Relaxed crystal structures

RbCuNi2S4 (C2/m), relaxed in r2SCAN:
{"group": "C2/m", "cell": {"a": 5.958, "b": 9.545, "c": 6.66, "beta": 100.17}, "sites": [["Rb", "2c", 0, 0, 0.5], ["Cu", "2b", 0, 0.5, 0], ["Ni", "4e", 0.25, 0.25, 0], ["S", "8j", 0.5435, 0.1782, 0.22]]}

RbCu3S3 (Pm-3n), relaxed in r2SCAN:
{"group": "Pm-3n", "cell": {"a": 6.468}, "sites": [["Rb", "2a", 0, 0, 0], ["Cu", "6c", 0.25, 0, 0.5], ["S", "6d", 0.25, 0.5, 0]]}

RbCuPd2S4 (C2/m), relaxed in r2SCAN:
{"group": "C2/m", "cell": {"a": 6.536, "b": 9.632, "c": 6.589, "beta": 104.04}, "sites": [["Rb", "2c", 0, 0, 0.5], ["Cu", "2b", 0, 0.5, 0], ["Pd", "4e", 0.25, 0.25, 0], ["S", "8j", 0.5575, 0.1723, 0.2345]]}

RbCuCrS4 (I-4), relaxed in r2SCAN:
{"group": "I-4", "cell": {"a": 8, "c": 5.223}, "sites": [["Rb", "2c", 0, 0.5, 0.25], ["Cr", "2a", 0, 0, 0], ["Cu", "2b", 0, 0, 0.5], ["S", "8g", 0.1904, 0.1044, 0.2246]]}

Rb2Cu5S6 (P-4m2), relaxed in r2SCAN:
{"group": "P-4m2", "cell": {"a": 6.471, "c": 6.39}, "sites": [["Rb", "2g", 0, 0.5, 0.7649], ["Cu", "1d", 0, 0, 0.5], ["Cu", "4k", 0.2458, 0.5, 0.2566], ["S", "4j", 0.2568, 0, 0.738], ["S", "1b", 0.5, 0.5, 0], ["S", "1c", 0.5, 0.5, 0.5]]}

RbLiCu2S3 (P42/mmc), relaxed in r2SCAN:
{"group": "P4_2/mmc", "cell": {"a": 6.513, "c": 6.569}, "sites": [["Rb", "2d", 0, 0.5, 0.5], ["Li", "2f", 0.5, 0.5, 0.25], ["Cu", "4l", 0.2505, 0, 0.5], ["S", "2e", 0, 0, 0.25], ["S", "4m", 0.2394, 0.5, 0]]}

RbLiCu2S3 (Ama2), relaxed in r2SCAN:
{"group": "Ama2", "cell": {"a": 6.521, "b": 9.164, "c": 9.366}, "sites": [["Rb", "4b", 0.25, 0.2496, 0], ["Li", "4b", 0.25, 0.1261, 0.3724], ["Cu", "4a", 0, 0, 0.7542], ["Cu", "4b", 0.25, 0.3752, 0.6214], ["S", "4a", 0, 0, 0.2334], ["S", "4b", 0.25, 0.1253, 0.6321], ["S", "4b", 0.25, 0.3868, 0.381]]}

RbCu4S4 (I4/m), relaxed in r2SCAN:
{"group": "I4/m", "cell": {"a": 9.461, "c": 3.82}, "sites": [["Rb", "2b", 0, 0, 0.5], ["Cu", "8h", 0.1439, 0.3033, 0], ["S", "8h", 0.2805, 0.0942, 0]]}

Rb2CuVS4 (Fddd), relaxed in r2SCAN:
{"group": "Fddd", "origin": 2, "cell": {"a": 5.453, "b": 17.196, "c": 25.144}, "sites": [["Rb", "16g", 0.125, 0.125, 0.4723], ["V", "8a", 0.125, 0.125, 0.125], ["Cu", "8b", 0.125, 0.125, 0.625], ["S", "32h", 0.3557, 0.1984, 0.174]]}

RbCuVS4 (I-4), relaxed in r2SCAN:
{"group": "I-4", "cell": {"a": 8.056, "c": 5.391}, "sites": [["Rb", "2c", 0, 0.5, 0.25], ["V", "2a", 0, 0, 0], ["Cu", "2b", 0, 0, 0.5], ["S", "8g", 0.1886, 0.1057, 0.2342]]}

Rb2Cu3V2S8 (C2), relaxed in r2SCAN:
{"group": "C2", "cell": {"a": 18.464, "b": 5.4, "c": 7.323, "beta": 89.29}, "sites": [["Rb", "4c", 0.8197, 0.75, 0.2789], ["V", "4c", 0.1126, 1.0054, 0.2297], ["Cu", "4c", 0.1071, 0.5047, 0.2236], ["Cu", "2a", 0, 0.0035, 0], ["S", "4c", 0.1037, 0.2329, -0.0158], ["S", "4c", 0.1215, 0.2421, 0.4621], ["S", "4c", 0.015, 0.7804, 0.2599], ["S", "4c", 0.2046, 0.763, 0.2009]]}
